Relaxed structures: Fm-3m ZrC(100) on Pnma NiSi(001)

3 cells of ZrC(100) on 2 of NiSi(001), with [011] along [010]; the film is strained by +2.4% and +0.0% in the plane and −0.3% along its normal. The learned potential PET-MAD placed the film on the substrate, for up to three pairs of terminations. DFT then relaxed up to 6 Å on each side of the interface, with the rest of the substrate held and the rest of the film rigid, and the same atoms of each slab alone.

The interface (15 C, 20 Ni, 20 Si and 15 Zr atoms), relaxed in r2SCAN+rVV10:
70
Lattice="3.3285 0 0 0 10.218 0 0 0 38.4" pbc="T T F"
Si 2.498 0.936 7.251
Si 2.498 6.045 7.251
Ni 0.832 2.421 7.667
Ni 0.832 7.53 7.667
Ni 0.833 5.022 8.33
Ni 0.833 10.131 8.33
Si 2.496 3.463 8.805
Si 2.496 8.572 8.805
Si 0.832 1.612 9.822
Si 0.832 6.721 9.822
Ni 2.496 0.024 10.377
Ni 2.496 5.133 10.377
Ni 2.496 2.599 11.038
Ni 2.496 7.708 11.038
Si 0.833 4.193 11.635
Si 0.833 9.302 11.635
Si 2.496 0.914 12.549
Si 2.496 6.023 12.549
Ni 0.832 2.513 13.138
Ni 0.832 7.622 13.138
Ni 0.832 5.068 13.82
Ni 0.832 10.177 13.82
Si 2.496 3.469 14.409
Si 2.496 8.578 14.409
Si 0.832 1.669 15.332
Si 0.832 6.717 15.373
Ni 2.496 0.048 15.816
Ni 2.496 5.138 16.044
Ni 2.496 2.656 16.591
Ni 2.496 7.667 16.62
Si 0.832 9.273 17.121
Si 0.832 4.224 17.425
Si 2.497 0.876 17.888
Si 2.495 6.112 18.343
Ni 0.833 2.444 18.768
Ni 0.832 7.703 18.77
Ni 0.833 0.01 19.244
Ni 0.829 5.132 19.556
Si 2.497 8.728 20.027
Si 2.497 1.658 20.131
C 2.5 5.136 21.655
C 2.498 1.726 21.943
Zr 0.834 3.472 21.876
Zr 0.834 6.816 21.854
C 2.498 8.543 21.877
Zr 0.834 0.023 22.017
C 0.834 3.456 24.142
C 0.834 6.823 24.129
C 0.834 0.025 24.202
Zr 2.498 1.758 24.23
Zr 2.499 5.14 24.21
Zr 2.498 8.513 24.216
Zr 0.834 0.028 26.537
C 2.498 1.731 26.537
Zr 0.834 3.434 26.537
C 2.498 5.137 26.537
Zr 0.834 6.84 26.537
C 2.498 8.543 26.537
Zr 2.497 1.732 28.847
Zr 2.497 5.138 28.847
Zr 2.497 8.544 28.847
C 0.831 0.025 28.883
C 0.831 3.432 28.883
C 0.831 6.837 28.883
Zr 0.831 0.027 31.125
Zr 0.831 3.433 31.125
Zr 0.831 6.839 31.125
C 2.497 1.727 31.197
C 2.497 5.133 31.197
C 2.497 8.539 31.197

The strained slab of Fm-3m ZrC(100) alone (15 C and 15 Zr atoms), relaxed in r2SCAN+rVV10:
30
Lattice="3.3285 0 0 0 10.218 0 0 0 22.4" pbc="T T F"
Zr 0.836 0.033 6.603
C 2.501 1.734 6.55
Zr 0.836 3.439 6.603
C 2.501 5.14 6.55
Zr 0.836 6.845 6.603
C 2.501 8.546 6.55
C 0.836 0.033 8.844
C 0.836 3.439 8.844
C 0.836 6.845 8.844
Zr 2.5 1.736 8.869
Zr 2.5 5.142 8.869
Zr 2.5 8.548 8.869
Zr 0.836 0.033 11.201
C 2.501 1.736 11.201
Zr 0.836 3.439 11.201
C 2.501 5.142 11.201
Zr 0.836 6.845 11.201
C 2.501 8.548 11.201
C 0.833 0.031 13.548
Zr 2.499 1.738 13.512
C 0.833 3.437 13.548
Zr 2.499 5.144 13.512
C 0.833 6.843 13.548
Zr 2.499 8.55 13.512
Zr 0.833 0.033 15.79
Zr 0.833 3.439 15.79
Zr 0.833 6.845 15.79
C 2.499 1.733 15.861
C 2.499 5.139 15.861
C 2.499 8.545 15.861
